Relaxed point defects in NO2 (Im-3)

Each is one defect in a periodic cell, named by the atoms that it adds and removes. Nearby atoms may have rearranged, and its site needn't be the most stable one. Unless it was free, the lattice is the bulk crystal's, which may come from another functional.

One interstitial H atom (HN24O48, charge +1), loosely relaxed in r2SCAN+rVV10:
73
Lattice="-8.4804 -8.4804 0 -8.4804 0 -8.4804 0 -8.4804 -8.4804" pbc="T T T"
O -12.73 -12.634 -16.839
O -6.455 -8.181 -13.754
O -11.974 -8.838 -13.74
O -9.138 -7.911 -13.748
O -13.907 -11.305 -13.335
N -15 -11.75 -13.136
O -13.894 -13.994 -12.795
N -14.989 -13.507 -12.77
N -6.933 -8.348 -12.665
N -8.722 -8.197 -12.659
O -7.61 -5.462 -12.556
O -8.291 -11.182 -12.539
O -6.471 -8.585 -11.58
O -9.23 -8.399 -11.593
N -12.283 -8.431 -11.29
O -12.245 -9.622 -11.164
N -3.517 -9.049 -11.187
O -3.328 -8.098 -10.468
O -12.45 -7.51 -10.537
O -13.115 -12.415 -10.357
O -10.123 -11.682 -10.241
O -10.427 -13.877 -9.959
O -9.775 -6.021 -10.003
O -10.249 -3.863 -9.86
N -10.213 -12.736 -9.725
O -7.259 -4.018 -9.711
O -7.517 -12.977 -9.537
N -9.93 -4.953 -9.479
N -13.319 -12.441 -9.173
N -6.713 -12.765 -8.659
N -6.56 -4.012 -8.735
O -14.068 -9.686 -8.477
O -12.596 -12.464 -8.21
N -13.014 -9.184 -8.181
O -11.891 -9.591 -8.101
O -4.693 -9.607 -8.083
N -3.535 -9.367 -7.972
O -14.27 -6.989 -8.023
N -9.904 -12.468 -7.869
O -2.495 -9.93 -7.94
N -3.326 -7.559 -7.804
N -13.166 -7.427 -7.836
O -4.303 -6.875 -7.799
O -2.132 -7.235 -7.719
N -9.557 -5.008 -7.696
O -9.625 -11.366 -7.556
O -6.746 -4.048 -7.555
O -6.84 -12.557 -7.483
O -12.119 -6.952 -7.5
H -1.852 -5.949 -7.504
O -9.121 -6.072 -7.349
O -9.985 -13.449 -7.054
O -9.769 -3.969 -7.133
O -6.615 -8.417 -6.023
O -9.308 -8.786 -5.808
O -12.241 -9.556 -5.139
N -6.997 -8.47 -4.888
O -6.42 -5.568 -4.859
O -6.224 -2.852 -4.828
N -8.77 -8.704 -4.741
O -7.628 -11.282 -4.648
O -11.816 -7.443 -4.618
O -3.569 -6.719 -4.642
N -3.589 -7.909 -4.501
N -12.018 -8.609 -4.441
N -7.408 -5.043 -4.427
N -7.286 -3.246 -4.438
O -8.456 -5.444 -3.996
O -6.448 -8.401 -3.819
O -9.147 -8.756 -3.601
O -3.702 -1.734 -2.488
O -4.947 -4.493 -1.959
N -5.019 -4.311 -0.78

One interstitial H atom (HN24O48, charge -1), loosely relaxed in r2SCAN+rVV10:
73
Lattice="-8.4804 -8.4804 0 -8.4804 0 -8.4804 0 -8.4804 -8.4804" pbc="T T T"
O -9.978 -8.944 -13.347
O -7.252 -8.708 -13.339
O -8.789 -11.798 -12.735
N -9.566 -5.484 -12.261
N -12.872 -9.002 -12.197
N -9.51 -8.861 -12.241
N -7.725 -8.716 -12.233
N -4.42 -8.689 -12.208
O -8.518 -6.039 -12.054
O -12.89 -10.145 -11.832
O -4.419 -7.62 -11.655
O -12.875 -7.938 -11.641
O -9.983 -8.852 -11.141
O -7.273 -8.629 -11.129
O -11.017 -12.621 -10.628
O -13.758 -12.65 -10.253
O -7.966 -13.265 -9.947
O -8.14 -11.11 -9.943
O -10.903 -4.111 -9.679
N -11.33 -12.544 -9.477
N -8.061 -12.183 -9.318
O -8.294 -2.77 -9.267
N -13.121 -12.554 -9.237
O -8.186 -4.979 -9.228
O -14.134 -9.694 -8.997
O -11.924 -9.599 -9.005
N -13.05 -9.182 -8.953
O -3.381 -9.578 -8.897
O -3.472 -6.828 -8.854
O -5.589 -9.638 -8.81
N -4.5 -9.141 -8.848
N -13.141 -7.386 -8.798
N -4.559 -7.339 -8.811
O -12.06 -6.857 -8.794
O -5.679 -6.916 -8.757
N -8.091 -3.859 -8.813
N -4.73 -12.538 -8.677
O -14.265 -6.984 -8.724
N -11.403 -4.054 -8.588
O -10.756 -12.461 -8.432
O -4.956 -3.986 -8.078
H -8.245 -12.166 -7.907
O -5.259 -12.518 -7.602
O -10.943 -3.994 -7.476
N -7.567 -3.784 -7.107
N -8.541 -12.106 -6.754
O -7.426 -2.657 -6.724
O -7.443 -4.867 -6.598
O -8.707 -10.99 -6.247
O -8.764 -13.165 -6.141
O -12.929 -9.607 -6.065
O -4.347 -9.933 -6.035
O -4.352 -7.724 -5.891
O -12.925 -7.403 -5.883
N -4.359 -8.86 -5.5
N -12.919 -8.544 -5.51
O -7.332 -8.649 -5.085
O -10.092 -8.526 -4.979
N -7.781 -8.767 -3.977
O -8.742 -6.011 -3.963
O -2.192 -5.895 -4.007
N -7.693 -3.74 -3.991
N -9.569 -8.677 -3.908
O -6.607 -3.241 -3.904
O -2.02 -3.177 -3.946
N -7.662 -5.495 -3.826
O -6.556 -5.941 -3.684
N -0.968 -3.711 -3.742
O -8.346 -11.799 -3.488
O -4.419 -1.345 -3.351
O -7.291 -8.922 -2.893
O -9.984 -8.774 -2.786
O -5.105 -4.076 -1.33
